Relaxed surfaces of RaRh4Ge3 (P4/mmm)

Miller indices refer to the conventional cell with roughly a = 4.1 Å, c = 9.1 Å. A slab's termination, or an adsorbate's site, needn't be the most stable one. Unless it was free, the lattice is the bulk crystal's, which may come from another functional.

A (001) slab with Ra beyond the crystal's formula (3 Ge, 2 Ra and 4 Rh atoms), relaxed in r2SCAN:
9
Lattice="4.1383 0 0 0 4.1383 0 0 0 25.0787" pbc="T T F"
Ra 0 0 8.168
Ge 2.069 2.069 9.857
Rh 2.069 0 11.114
Rh 0 2.069 11.114
Ge 0 0 12.539
Rh 2.069 0 13.965
Rh 0 2.069 13.965
Ge 2.069 2.069 15.222
Ra 0 0 16.91

A (001) slab (12 Ge, 4 Ra and 16 Rh atoms), relaxed in r2SCAN:
32
Lattice="5.8524 0 0 0 5.8524 0 0 0 34.2374" pbc="T T F"
Ra 0 0 8.265
Ge 2.926 0 9.919
Ge 0 2.926 9.919
Rh 1.475 1.475 11.131
Rh 4.378 1.475 11.131
Rh 1.475 4.378 11.131
Rh 4.378 4.378 11.131
Ge 0 0 12.523
Ge 2.926 2.926 12.567
Rh 1.458 1.458 13.964
Rh 4.394 1.458 13.964
Rh 1.458 4.394 13.964
Rh 4.394 4.394 13.964
Ge 2.926 0 15.183
Ge 0 2.926 15.183
Ra 0 0 17.119
Ra 2.926 2.926 17.119
Ge 2.926 0 19.054
Ge 0 2.926 19.054
Rh 1.458 1.458 20.273
Rh 4.394 1.458 20.273
Rh 1.458 4.394 20.273
Rh 4.394 4.394 20.273
Ge 0 0 21.714
Ge 2.926 2.926 21.67
Rh 1.475 1.475 23.106
Rh 4.378 1.475 23.106
Rh 1.475 4.378 23.106
Rh 4.378 4.378 23.106
Ge 2.926 0 24.318
Ge 0 2.926 24.318
Ra 0 0 25.972
